Relaxed structures: InSe

In InSe, one In atom in 16 was replaced by Li or W. All runs used one cell of 32 atoms, in which the atoms and the lattice relaxed.

Li substituting for In in InSe (Fm-3m), 1 in 16, relaxed in r2SCAN:
{"group": "Im-3m", "cell": {"a": 11.65}, "sites": [["In", "6b", 0, 0, 0.5], ["In", "24h", 0, 0.2477, 0.2477], ["Li", "2a", 0, 0, 0], ["Se", "8c", 0.25, 0.25, 0.25], ["Se", "12d", 0, 0.25, 0.5], ["Se", "12e", 0, 0, 0.245]]}

Li substituting for In in InSe (Fm-3m), 1 in 16, relaxed in PBEsol:
{"group": "Im-3m", "cell": {"a": 11.546}, "sites": [["In", "6b", 0, 0, 0.5], ["In", "24h", 0, 0.2478, 0.2478], ["Li", "2a", 0, 0, 0], ["Se", "8c", 0.25, 0.25, 0.25], ["Se", "12d", 0, 0.25, 0.5], ["Se", "12e", 0, 0, 0.2442]]}

Li substituting for In in InSe (Fm-3m), 1 in 16, relaxed in r2SCAN+SOC:
{"group": "Im-3m", "cell": {"a": 11.648}, "sites": [["In", "6b", 0, 0, 0.5], ["In", "24h", 0, 0.2477, 0.2477], ["Li", "2a", 0, 0, 0], ["Se", "8c", 0.25, 0.25, 0.25], ["Se", "12d", 0, 0.25, 0.5], ["Se", "12e", 0, 0, 0.2451]]}

W substituting for In in InSe (Fm-3m), 1 in 16, relaxed in r2SCAN:
{"group": "Im-3m", "cell": {"a": 11.728}, "sites": [["In", "6b", 0, 0, 0.5], ["In", "24h", 0, 0.2493, 0.2493], ["Se", "8c", 0.25, 0.25, 0.25], ["Se", "12d", 0, 0.25, 0.5], ["Se", "12e", 0, 0, 0.2181], ["W", "2a", 0, 0, 0]]}

W substituting for In in InSe (Fm-3m), 1 in 16, relaxed in PBEsol:
{"group": "Im-3m", "cell": {"a": 11.616}, "sites": [["In", "6b", 0, 0, 0.5], ["In", "24h", 0, 0.2493, 0.2493], ["Se", "8c", 0.25, 0.25, 0.25], ["Se", "12d", 0, 0.25, 0.5], ["Se", "12e", 0, 0, 0.2186], ["W", "2a", 0, 0, 0]]}

W substituting for In in InSe (Fm-3m), 1 in 16, relaxed in r2SCAN+SOC:
{"group": "Im-3m", "cell": {"a": 11.725}, "sites": [["In", "6b", 0, 0, 0.5], ["In", "24h", 0, 0.2492, 0.2492], ["Se", "8c", 0.25, 0.25, 0.25], ["Se", "12d", 0, 0.25, 0.5], ["Se", "12e", 0, 0, 0.2183], ["W", "2a", 0, 0, 0]]}
